Relaxed structures from a DFT study of a C dangling bond (backed by three Si) near the interface of SiO2 on the polar faces of 4H-SiC (model 4)

They can include metastable forms and reference structures, such as a clean host or a free molecule. Learned potentials proposed many of the starting structures, and made any amorphous part.

A periodic cell (C92H7O62Si118, charge -1), relaxed in r2SCAN:
279
Lattice="11.0972 0 0 -0.4268 11.089 0 -0.2095 -0.4619 25.8273" pbc="T T T"
C 8.887 4.124 0.641
C 10.217 9.219 0.555
C 1.643 0.395 0.714
C 9.752 1.134 0.733
C 6.72 1.92 0.688
C 0.761 3.329 0.717
C 7.182 9.969 0.683
C 4.182 10.667 0.743
C 3.771 2.576 0.835
C 5.923 4.718 0.815
C 2.949 5.535 0.784
C -0.043 6.282 0.769
C 8.048 7.035 0.795
C 5.077 7.74 0.832
C 2.183 8.562 0.772
Si 6.324 0.158 1.249
Si 8.936 10.531 1.212
Si 0.294 1.594 1.32
Si 8.505 2.329 1.26
Si 10.594 4.565 1.338
Si 1.68 6.789 1.307
Si 9.772 7.531 1.308
Si 0.8 9.754 1.308
Si 3.342 0.843 1.374
Si 2.473 3.813 1.355
Si 7.635 5.3 1.37
Si 4.648 6.008 1.364
Si 6.781 8.249 1.385
Si 5.455 3.053 1.516
Si 3.845 8.974 1.514
C 6.355 0.131 3.197
C 0.383 1.604 3.243
C 8.463 2.362 3.216
C 10.605 4.557 3.239
C 1.665 6.792 3.225
C 9.768 7.524 3.221
C 0.797 9.728 3.219
C 8.911 10.45 3.185
C 3.36 0.847 3.268
C 2.494 3.817 3.259
C 7.627 5.298 3.265
C 4.658 6.021 3.269
C 6.778 8.258 3.272
C 5.479 3.063 3.353
C 3.812 8.988 3.351
Si 9.754 1.106 3.805
Si -0.053 6.29 3.844
Si 10.179 9.245 3.843
Si 7.215 9.989 3.842
Si 1.642 0.371 3.863
Si 6.791 1.84 3.879
Si 3.762 2.575 3.906
Si 0.786 3.319 3.865
Si 8.903 4.057 3.868
Si 5.93 4.8 3.907
Si 2.934 5.543 3.862
Si 8.065 7.027 3.869
Si 5.089 7.746 3.912
Si 2.075 8.503 3.88
Si 4.236 10.731 3.889
C 9.755 1.105 5.736
C -0.055 6.286 5.746
C 10.188 9.244 5.748
C 1.65 0.365 5.761
C 6.781 1.838 5.779
C 3.778 2.579 5.787
C 0.789 3.325 5.76
C 8.909 4.06 5.767
C 5.929 4.801 5.788
C 2.933 5.545 5.756
C 8.059 7.022 5.765
C 5.077 7.756 5.791
C 2.075 8.504 5.768
C 7.202 9.987 5.752
C 4.226 10.725 5.779
Si 8.062 0.612 6.397
Si 5.074 1.353 6.41
Si 2.067 2.096 6.392
Si 10.183 2.822 6.389
Si 7.21 3.564 6.406
Si 4.213 4.309 6.388
Si 1.221 5.049 6.374
Si 9.337 5.784 6.383
Si 6.352 6.526 6.407
Si 3.36 7.268 6.39
Si 0.366 8.012 6.383
Si 8.48 8.754 6.38
Si 5.504 9.491 6.403
Si 2.51 10.231 6.39
Si 10.607 10.971 6.376
C -0.058 -0.114 8.28
C 8.056 0.612 8.306
C 5.074 1.348 8.311
C 2.074 2.105 8.285
C 10.185 2.823 8.304
C 7.209 3.566 8.311
C 4.218 4.304 8.275
C 1.224 5.049 8.267
C 9.332 5.784 8.283
C 6.339 6.525 8.297
C 3.36 7.266 8.284
C 0.366 8.011 8.285
C 8.476 8.75 8.283
C 5.501 9.489 8.311
C 2.512 10.231 8.288
Si 1.656 0.382 8.893
Si 9.755 1.098 8.937
Si 6.781 1.843 8.94
Si 3.787 2.584 8.897
Si 0.793 3.336 8.915
Si 8.919 4.062 8.932
Si 5.918 4.794 8.911
Si 2.935 5.53 8.882
Si -0.055 6.274 8.887
Si 8.045 7.018 8.893
Si 5.062 7.764 8.92
Si 2.083 8.502 8.895
Si 10.181 9.255 8.895
Si 7.21 9.982 8.935
Si 4.215 10.713 8.938
C 1.662 0.395 10.769
C 6.781 1.845 10.844
C 3.792 2.578 10.773
C 0.792 3.343 10.818
C 8.922 4.066 10.845
C 5.91 4.788 10.799
C 2.939 5.516 10.754
C -0.051 6.272 10.766
C 8.038 7.016 10.768
C 5.058 7.766 10.82
C 2.083 8.498 10.778
C 10.186 9.259 10.781
C 7.21 9.983 10.846
C 9.749 1.094 10.851
C 4.213 10.707 10.851
Si 9.762 7.515 11.336
Si 3.367 0.882 11.437
Si 0.368 1.609 11.417
Si 5.471 3.061 11.447
Si 2.524 3.79 11.417
Si 7.612 5.29 11.419
Si 4.626 6.028 11.399
Si 1.667 6.752 11.359
Si 6.776 8.254 11.436
Si 0.811 9.758 11.365
Si 6.353 0.122 11.485
Si 8.485 2.347 11.493
Si 10.627 4.585 11.496
Si 3.762 8.978 11.485
Si 8.915 10.449 11.519
C 1.702 6.699 13.204
C 9.755 7.512 13.156
C 0.851 9.804 13.211
C 0.353 1.614 13.278
C 2.636 3.671 13.323
C 7.573 5.277 13.306
C 4.605 6.031 13.273
C 6.782 8.246 13.331
C 6.35 0.123 13.388
C 3.403 1.032 13.359
C 8.466 2.36 13.42
C 5.316 3.014 13.368
C 10.654 4.609 13.511
C 3.74 8.978 13.467
C 8.921 10.418 13.558
C 3.78 2.579 13.791
Si 8.103 7.016 13.83
Si 1.67 0.423 13.877
Si 5.818 4.776 13.901
Si 2.937 5.464 13.88
Si 0.007 6.48 13.945
Si 5.092 7.708 13.939
Si 1.907 8.428 13.939
Si 9.782 1.112 14.011
Si 6.733 1.862 14.013
Si 0.864 3.288 13.971
Si 8.867 4.113 14.028
Si 10.353 9.108 13.951
Si 4.19 10.76 13.98
Si 7.136 9.94 14.073
H 3.763 2.594 14.885
C 0.386 8.016 15.164
O 8.429 6.976 15.446
O 1.497 0.449 15.527
O 5.649 4.892 15.532
O 2.814 5.435 15.514
O 10.055 1.22 15.646
O 6.92 1.916 15.644
O 0.89 3.025 15.618
O 5.364 7.496 15.556
O 4.24 10.683 15.625
O 8.601 4.344 15.655
O 6.751 9.859 15.701
Si 0.47 1.544 16.186
H 0.388 8.07 16.246
Si 8.449 5.739 16.499
Si 5.599 6.197 16.515
Si 5.434 10.211 16.625
Si 2.885 5.493 17.124
Si 6.711 1.847 17.242
O 7.034 6.013 17.305
O 9.774 5.734 17.411
O 1.431 6.099 17.532
O 4.295 6.26 17.482
O 6.24 0.354 17.589
O 5.502 2.859 17.575
O 0.569 1.463 17.774
O 4.843 9.188 17.758
O 3.176 4.103 17.902
O 8.007 2.035 18.209
Si -0.033 6.205 18.246
O -0.366 7.76 18.578
Si 4.452 3.427 18.659
O 10.492 10.379 19.134
Si 0.232 0.871 19.237
Si 4.571 9.603 19.319
O 3.934 -0.275 19.479
O 3.736 2.273 19.483
O 0.042 5.231 19.556
Si -0.026 8.949 19.624
O 5.379 4.312 19.673
O 1.578 8.997 19.748
O 10.102 1.77 19.814
Si 8.482 1.97 19.778
O 5.966 9.957 19.993
O 1.579 0.927 20.134
Si 3.2 0.962 20.21
O 2.242 6.456 20.227
O 4.017 8.347 20.186
O 7.909 3.379 20.38
Si 2.516 8.009 20.625
O 7.92 0.759 20.708
Si 1.077 5.446 20.768
Si 6.427 3.889 20.857
O 8.268 9.296 20.946
O 10.575 8.489 21.094
Si 7.055 10.338 21.087
O 1.798 4.145 21.412
O 5.79 2.592 21.575
O 8.563 6.76 21.717
O 3.643 1.082 21.771
Si 9.152 8.266 21.813
O 6.539 5.142 21.864
O 0.384 6.178 22.032
O 2.133 8.204 22.199
Si 4.572 2.164 22.53
O 6.528 10.068 22.595
Si 7.483 6.108 22.749
O 3.79 3.52 22.942
Si 2.433 4.361 22.916
Si 1.377 7.022 23.039
O 2.601 5.947 23.298
O 6.615 7.378 23.354
O 9.184 8.562 23.414
Si 6.225 8.943 23.735
O 5.211 1.548 23.887
O 8.233 5.185 23.885
O 4.616 9.034 23.936
O 7.641 2.579 24.026
O 0.012 10.039 24.047
O 1 1.435 24.094
O 10.127 3.289 24.072
O 1.474 3.911 24.101
O 2.966 -0.332 24.152
O 0.319 7.46 24.177
Si 10.375 8.692 24.527
Si 8.657 3.734 24.58
Si 1.457 0.009 24.688
Si 0.452 2.829 24.702
Si 6.283 2.28 24.868
Si 3.457 9.634 24.881
O 7.013 9.433 25.053
O 5.736 3.839 25.223
O 2.449 8.33 25.204
H 2.773 5.081 25.521
H -0.255 5.801 25.502
H 7.8 6.575 25.532
H 3.625 2.124 25.569
H 4.809 7.286 25.566

A periodic cell (C92H7O62Si118, net moment 1 μB), relaxed in r2SCAN:
279
Lattice="11.0972 0 0 -0.4268 11.089 0 -0.2095 -0.4619 25.8273" pbc="T T T"
C 10.215 9.211 0.549
C 8.885 4.124 0.64
C 1.646 0.392 0.708
C 6.711 1.919 0.682
C 0.762 3.33 0.709
C 7.173 9.961 0.675
C 4.181 10.665 0.738
C 3.769 2.575 0.827
C 5.921 4.716 0.809
C 2.947 5.535 0.776
C -0.043 6.278 0.76
C 8.046 7.033 0.787
C 5.07 7.736 0.823
C 2.182 8.562 0.763
C 9.741 1.124 0.877
Si 8.918 10.446 1.243
Si 6.317 0.152 1.252
Si 8.443 2.383 1.29
Si 10.594 4.568 1.341
Si 1.68 6.788 1.304
Si 9.77 7.518 1.307
Si 0.804 9.748 1.31
Si 3.351 0.841 1.373
Si 0.367 1.613 1.351
Si 2.48 3.819 1.353
Si 7.627 5.306 1.37
Si 4.644 6.007 1.361
Si 6.77 8.238 1.38
Si 5.445 3.057 1.514
Si 3.842 8.972 1.512
C 6.353 0.129 3.193
C 0.376 1.602 3.248
C 8.469 2.356 3.218
C 10.605 4.558 3.236
C 1.665 6.791 3.219
C 9.767 7.524 3.216
C 0.797 9.726 3.215
C 8.913 10.456 3.186
C 3.359 0.847 3.264
C 5.478 3.061 3.348
C 2.493 3.815 3.254
C 7.627 5.296 3.261
C 4.658 6.019 3.263
C 6.777 8.257 3.264
C 3.812 8.987 3.346
Si 9.754 1.106 3.833
Si -0.05 6.292 3.847
Si 10.188 9.237 3.849
Si 7.203 9.986 3.847
Si 1.649 0.362 3.87
Si 6.78 1.834 3.885
Si 3.761 2.575 3.909
Si 0.788 3.329 3.873
Si 8.906 4.066 3.874
Si 5.927 4.8 3.91
Si 2.935 5.544 3.864
Si 8.064 7.026 3.872
Si 5.088 7.744 3.914
Si 2.078 8.499 3.882
Si 4.232 10.727 3.893
C 9.754 1.104 5.739
C -0.055 6.285 5.742
C 10.186 9.244 5.744
C 7.203 9.986 5.747
C 1.649 0.365 5.758
C 6.782 1.838 5.775
C 3.777 2.578 5.783
C 0.789 3.323 5.757
C 8.908 4.058 5.763
C 5.928 4.8 5.785
C 2.933 5.544 5.752
C 8.058 7.021 5.761
C 5.077 7.755 5.787
C 2.074 8.503 5.765
C 4.226 10.725 5.776
Si 8.059 0.611 6.403
Si 5.073 1.352 6.414
Si 2.068 2.096 6.396
Si 10.184 2.825 6.396
Si 7.208 3.565 6.41
Si 4.213 4.309 6.391
Si 1.222 5.05 6.378
Si 9.337 5.785 6.387
Si 6.351 6.525 6.41
Si 3.36 7.267 6.393
Si 0.366 8.01 6.387
Si 8.479 8.751 6.384
Si 5.503 9.489 6.406
Si 2.511 10.229 6.394
Si 10.609 10.968 6.383
C -0.058 -0.115 8.278
C 8.055 0.612 8.303
C 5.075 1.348 8.308
C 2.073 2.104 8.283
C 10.185 2.823 8.302
C 7.209 3.565 8.308
C 4.217 4.304 8.272
C 1.223 5.048 8.264
C 9.331 5.783 8.28
C 6.339 6.524 8.294
C 3.36 7.266 8.281
C 0.365 8.011 8.282
C 8.475 8.75 8.28
C 5.501 9.489 8.307
C 2.512 10.231 8.285
Si 1.656 0.382 8.896
Si 9.755 1.098 8.941
Si 6.78 1.843 8.944
Si 3.788 2.584 8.9
Si 0.793 3.335 8.919
Si 8.918 4.062 8.937
Si 5.917 4.794 8.914
Si 2.935 5.53 8.885
Si -0.056 6.273 8.89
Si 8.044 7.018 8.896
Si 5.062 7.764 8.923
Si 2.083 8.502 8.898
Si 10.181 9.254 8.899
Si 7.209 9.981 8.94
Si 4.215 10.712 8.941
C 1.662 0.394 10.767
C 9.748 1.094 10.849
C 6.78 1.845 10.842
C 3.792 2.578 10.772
C 0.792 3.342 10.817
C 8.922 4.066 10.843
C 5.91 4.787 10.797
C 2.938 5.516 10.752
C -0.051 6.272 10.764
C 8.038 7.016 10.766
C 5.057 7.766 10.818
C 2.082 8.498 10.776
C 10.186 9.258 10.779
C 7.21 9.982 10.844
C 4.213 10.707 10.849
Si 9.762 7.515 11.337
Si 3.367 0.882 11.439
Si 0.368 1.609 11.418
Si 5.47 3.061 11.448
Si 2.524 3.789 11.419
Si 7.612 5.29 11.421
Si 4.626 6.028 11.401
Si 1.667 6.751 11.361
Si 6.776 8.254 11.437
Si 0.811 9.757 11.367
Si 6.353 0.121 11.486
Si 8.485 2.347 11.495
Si 10.627 4.585 11.499
Si 3.762 8.977 11.488
Si 8.915 10.449 11.522
C 1.701 6.699 13.203
C 9.755 7.512 13.156
C 0.851 9.804 13.21
C 0.353 1.614 13.277
C 2.636 3.671 13.322
C 7.573 5.277 13.305
C 4.605 6.031 13.272
C 6.782 8.245 13.33
C 6.35 0.123 13.387
C 3.403 1.032 13.358
C 8.466 2.359 13.419
C 5.316 3.014 13.367
C 10.654 4.608 13.509
C 3.74 8.978 13.465
C 8.922 10.418 13.555
C 3.78 2.578 13.79
Si 8.103 7.016 13.831
Si 1.671 0.423 13.878
Si 5.818 4.776 13.902
Si 2.937 5.464 13.881
Si 0.007 6.48 13.946
Si 5.092 7.708 13.94
Si 1.907 8.428 13.939
Si 9.782 1.112 14.012
Si 6.733 1.862 14.014
Si 0.864 3.288 13.972
Si 8.867 4.113 14.029
Si 10.353 9.107 13.951
Si 4.19 10.759 13.981
Si 7.137 9.939 14.073
H 3.763 2.593 14.883
C 0.386 8.016 15.163
O 8.428 6.976 15.445
O 1.497 0.449 15.527
O 5.648 4.892 15.532
O 2.812 5.436 15.513
O 10.056 1.219 15.646
O 6.92 1.917 15.644
O 0.89 3.025 15.617
O 5.364 7.497 15.556
O 4.243 10.682 15.625
O 8.6 4.344 15.654
O 6.754 9.859 15.7
Si 0.471 1.544 16.186
H 0.389 8.072 16.245
Si 8.447 5.739 16.499
Si 5.599 6.198 16.516
Si 5.439 10.211 16.623
Si 2.884 5.494 17.123
Si 6.71 1.848 17.242
O 7.034 6.013 17.305
O 9.773 5.735 17.41
O 1.432 6.103 17.535
O 4.294 6.26 17.482
O 6.245 0.353 17.589
O 5.499 2.857 17.576
O 0.573 1.463 17.773
O 4.85 9.188 17.759
O 3.173 4.105 17.904
O 8.005 2.04 18.212
Si -0.035 6.209 18.24
O -0.367 7.764 18.576
Si 4.45 3.429 18.657
O 10.487 10.385 19.14
Si 0.232 0.877 19.235
Si 4.569 9.611 19.314
O 3.928 -0.27 19.467
O 3.737 2.282 19.495
O 0.038 5.238 19.555
Si -0.028 8.954 19.617
O 5.379 4.313 19.674
O 1.576 9.005 19.748
O 10.108 1.782 19.814
Si 8.488 1.976 19.775
O 5.955 9.979 20.002
O 1.577 0.931 20.137
Si 3.196 0.964 20.203
O 2.242 6.464 20.231
O 4.018 8.357 20.188
O 7.914 3.384 20.386
Si 2.517 8.019 20.62
O 7.936 0.763 20.715
Si 1.077 5.45 20.76
Si 6.429 3.889 20.85
O 8.257 9.284 20.938
O 10.576 8.489 21.091
Si 7.059 10.345 21.08
O 1.804 4.151 21.405
O 5.799 2.591 21.578
O 8.565 6.752 21.715
O 3.642 1.077 21.768
Si 9.15 8.26 21.797
O 6.533 5.138 21.87
O 0.386 6.173 22.035
O 2.134 8.212 22.2
Si 4.572 2.161 22.516
O 6.544 10.076 22.598
Si 7.481 6.107 22.741
O 3.795 3.518 22.941
Si 2.446 4.37 22.899
Si 1.383 7.022 23.028
O 2.61 5.952 23.298
O 6.625 7.379 23.364
O 9.184 8.557 23.405
Si 6.239 8.947 23.726
O 5.206 1.545 23.883
O 8.232 5.182 23.885
O 4.632 9.035 23.943
O 7.652 2.558 24.041
O 2.966 -0.338 24.145
O 0.982 1.43 24.105
O 10.125 3.276 24.087
O 1.485 3.917 24.09
O -0.014 10.053 24.068
O 0.329 7.463 24.176
Si 10.373 8.679 24.511
Si 8.652 3.738 24.571
Si 1.465 0.006 24.678
Si 0.469 2.846 24.689
Si 6.273 2.281 24.856
Si 3.463 9.63 24.873
O 7.033 9.455 25.048
O 5.741 3.841 25.217
O 2.451 8.332 25.201
H 2.773 5.083 25.513
H -0.256 5.798 25.493
H 7.798 6.571 25.524
H 3.625 2.125 25.561
H 4.802 7.28 25.558

A periodic cell (C92H7O62Si118, charge +1), relaxed in r2SCAN:
279
Lattice="11.0972 0 0 -0.4268 11.089 0 -0.2095 -0.4619 25.8273" pbc="T T T"
C 10.214 9.197 0.548
C 8.883 4.111 0.642
C 1.642 0.378 0.71
C 6.707 1.904 0.686
C 0.757 3.318 0.71
C 7.164 9.947 0.67
C 4.177 10.652 0.739
C 3.765 2.561 0.826
C 5.917 4.702 0.808
C 2.943 5.522 0.774
C -0.046 6.265 0.757
C 8.043 7.019 0.785
C 5.064 7.722 0.821
C 2.179 8.548 0.761
C 9.733 1.106 0.986
Si 8.912 10.409 1.242
Si 6.31 0.139 1.253
Si 8.422 2.385 1.296
Si 10.591 4.558 1.342
Si 1.678 6.775 1.301
Si 9.766 7.502 1.306
Si 0.803 9.732 1.309
Si 3.35 0.828 1.374
Si 0.384 1.606 1.357
Si 2.48 3.808 1.353
Si 7.622 5.295 1.371
Si 4.641 5.993 1.36
Si 6.762 8.22 1.377
Si 5.438 3.046 1.515
Si 3.839 8.958 1.511
C 6.346 0.116 3.194
C 8.469 2.34 3.238
C 10.602 4.549 3.237
C 1.662 6.779 3.217
C 9.764 7.512 3.214
C 0.797 9.713 3.215
C 8.909 10.452 3.201
C 3.355 0.834 3.264
C 0.368 1.59 3.265
C 5.473 3.048 3.348
C 2.49 3.804 3.253
C 7.623 5.285 3.261
C 4.655 6.006 3.262
C 6.774 8.245 3.262
C 3.809 8.974 3.346
Si 9.75 1.095 3.85
Si -0.052 6.283 3.848
Si 10.193 9.219 3.849
Si 7.189 9.971 3.849
Si 1.652 0.343 3.872
Si 6.766 1.818 3.89
Si 3.756 2.562 3.912
Si 0.787 3.327 3.875
Si 8.904 4.064 3.877
Si 5.923 4.788 3.913
Si 2.933 5.533 3.865
Si 8.06 7.016 3.874
Si 5.083 7.73 3.914
Si 2.078 8.484 3.883
Si 4.226 10.712 3.895
C 9.75 1.093 5.748
C -0.059 6.274 5.741
C 10.18 9.233 5.743
C 7.2 9.974 5.749
C 1.644 0.354 5.76
C 6.778 1.827 5.777
C 3.773 2.567 5.784
C 0.785 3.31 5.76
C 8.903 4.045 5.765
C 5.924 4.789 5.785
C 2.929 5.533 5.752
C 8.054 7.01 5.761
C 5.074 7.743 5.786
C 2.071 8.491 5.764
C 4.222 10.713 5.776
Si 8.053 0.598 6.408
Si 5.066 1.34 6.417
Si 2.065 2.084 6.401
Si 10.18 2.814 6.402
Si 7.202 3.554 6.415
Si 4.209 4.297 6.395
Si 1.22 5.04 6.38
Si 9.333 5.776 6.389
Si 6.347 6.513 6.412
Si 3.358 7.255 6.396
Si 0.365 7.997 6.388
Si 8.474 8.738 6.386
Si 5.497 9.475 6.409
Si 2.509 10.216 6.396
Si 10.606 10.956 6.387
C -0.062 -0.126 8.281
C 8.05 0.6 8.306
C 5.07 1.337 8.31
C 2.069 2.093 8.284
C 10.18 2.813 8.305
C 7.204 3.554 8.31
C 4.213 4.293 8.273
C 1.219 5.037 8.264
C 9.326 5.771 8.28
C 6.334 6.513 8.295
C 3.355 7.255 8.281
C 0.36 8 8.281
C 8.471 8.739 8.281
C 5.497 9.477 8.308
C 2.507 10.22 8.286
Si 1.652 0.371 8.901
Si 9.75 1.087 8.945
Si 6.775 1.833 8.949
Si 3.783 2.573 8.905
Si 0.789 3.325 8.924
Si 8.912 4.051 8.941
Si 5.912 4.783 8.918
Si 2.931 5.519 8.888
Si -0.062 6.262 8.892
Si 8.038 7.006 8.899
Si 5.057 7.752 8.926
Si 2.078 8.49 8.901
Si 10.176 9.242 8.903
Si 7.204 9.969 8.944
Si 4.211 10.701 8.945
C 1.658 0.383 10.769
C 6.776 1.834 10.844
C 3.787 2.566 10.774
C 0.788 3.332 10.818
C 8.918 4.055 10.845
C 5.906 4.776 10.799
C 2.934 5.504 10.753
C -0.056 6.26 10.765
C 8.034 7.004 10.766
C 5.053 7.755 10.819
C 2.078 8.486 10.777
C 10.181 9.247 10.78
C 7.206 9.971 10.846
C 9.744 1.083 10.851
C 4.209 10.695 10.851
Si 9.756 7.504 11.341
Si 3.363 0.871 11.444
Si 0.363 1.599 11.423
Si 2.519 3.778 11.424
Si 7.606 5.278 11.426
Si 4.62 6.017 11.406
Si 1.662 6.741 11.365
Si 6.77 8.242 11.442
Si 0.806 9.747 11.371
Si 6.348 0.11 11.492
Si 8.48 2.336 11.501
Si 5.465 3.05 11.454
Si 10.622 4.574 11.506
Si 3.756 8.966 11.493
Si 8.91 10.438 11.529
C 1.698 6.687 13.205
C 9.751 7.5 13.157
C 0.848 9.793 13.212
C 0.349 1.603 13.278
C 2.632 3.658 13.324
C 7.568 5.264 13.306
C 4.6 6.018 13.274
C 6.778 8.233 13.331
C 6.347 0.111 13.388
C 3.4 1.02 13.361
C 8.463 2.347 13.421
C 5.312 3.002 13.369
C 10.65 4.597 13.51
C 3.736 8.966 13.467
C 8.918 10.406 13.555
C 3.777 2.566 13.793
Si 8.1 7.003 13.837
Si 1.668 0.411 13.884
Si 5.814 4.763 13.91
Si 2.933 5.451 13.889
Si 5.089 7.694 13.946
Si 1.904 8.415 13.945
Si 9.78 1.099 14.018
Si 6.731 1.849 14.022
Si 0.862 3.275 13.978
Si 8.863 4.101 14.036
Si 0.004 6.468 13.952
Si 10.352 9.094 13.957
Si 4.188 10.746 13.988
Si 7.134 9.926 14.079
H 3.76 2.581 14.887
C 0.384 8.003 15.167
O 8.427 6.962 15.448
O 1.493 0.437 15.53
O 5.643 4.88 15.536
O 2.805 5.423 15.517
O 10.053 1.207 15.649
O 6.918 1.906 15.648
O 0.886 3.011 15.62
O 5.362 7.483 15.559
O 4.241 10.669 15.629
O 8.594 4.332 15.656
O 6.751 9.845 15.701
Si 0.468 1.531 16.194
H 0.386 8.059 16.248
Si 8.443 5.726 16.506
Si 5.595 6.185 16.524
Si 5.437 10.198 16.63
Si 2.878 5.48 17.13
Si 6.707 1.836 17.248
O 7.03 6 17.309
O 9.771 5.72 17.411
O 1.426 6.09 17.538
O 4.288 6.247 17.485
O 6.247 0.34 17.592
O 5.492 2.841 17.578
O 0.569 1.45 17.779
O 4.847 9.173 17.761
O 3.168 4.09 17.907
O 8.001 2.033 18.216
Si -0.04 6.195 18.245
O -0.373 7.751 18.577
Si 4.444 3.414 18.66
O 10.481 10.372 19.144
Si 0.227 0.863 19.242
Si 4.565 9.596 19.317
O 3.924 -0.284 19.468
O 3.732 2.269 19.504
O 0.031 5.224 19.561
Si -0.031 8.941 19.617
O 5.375 4.297 19.677
O 1.572 8.992 19.749
O 10.104 1.77 19.82
Si 8.486 1.965 19.779
O 5.949 9.962 20.006
O 1.572 0.916 20.143
Si 3.191 0.947 20.204
O 2.236 6.45 20.238
O 4.015 8.341 20.191
O 7.91 3.371 20.395
Si 2.513 8.005 20.62
O 7.932 0.751 20.717
Si 1.071 5.435 20.763
Si 6.423 3.874 20.853
O 8.254 9.269 20.937
O 10.575 8.472 21.093
Si 7.057 10.332 21.077
O 1.801 4.136 21.41
O 5.794 2.579 21.589
O 8.562 6.735 21.717
O 3.636 1.057 21.773
Si 9.147 8.244 21.791
O 6.525 5.122 21.877
O 0.382 6.156 22.043
O 2.131 8.2 22.203
Si 4.564 2.144 22.516
O 6.547 10.063 22.6
Si 7.476 6.092 22.739
Si 2.444 4.359 22.901
O 3.785 3.495 22.958
Si 1.383 7.008 23.025
O 2.61 5.94 23.303
O 6.627 7.363 23.374
O 9.179 8.54 23.403
Si 6.243 8.932 23.721
O 5.197 1.525 23.889
O 8.227 5.166 23.889
O 4.637 9.021 23.95
O 7.651 2.535 24.048
O 2.963 -0.354 24.147
O 0.983 1.421 24.109
O 10.119 3.253 24.093
O 1.478 3.916 24.097
O -0.028 10.048 24.076
O 0.333 7.454 24.181
Si 10.371 8.663 24.5
Si 8.646 3.723 24.565
Si 1.464 -0.006 24.673
Si 0.468 2.837 24.684
Si 6.265 2.266 24.851
Si 3.463 9.614 24.87
O 7.036 9.446 25.049
O 5.738 3.825 25.219
O 2.452 8.318 25.204
H 2.77 5.071 25.51
H -0.259 5.785 25.489
H 7.795 6.556 25.521
H 3.621 2.112 25.56
H 4.796 7.266 25.555
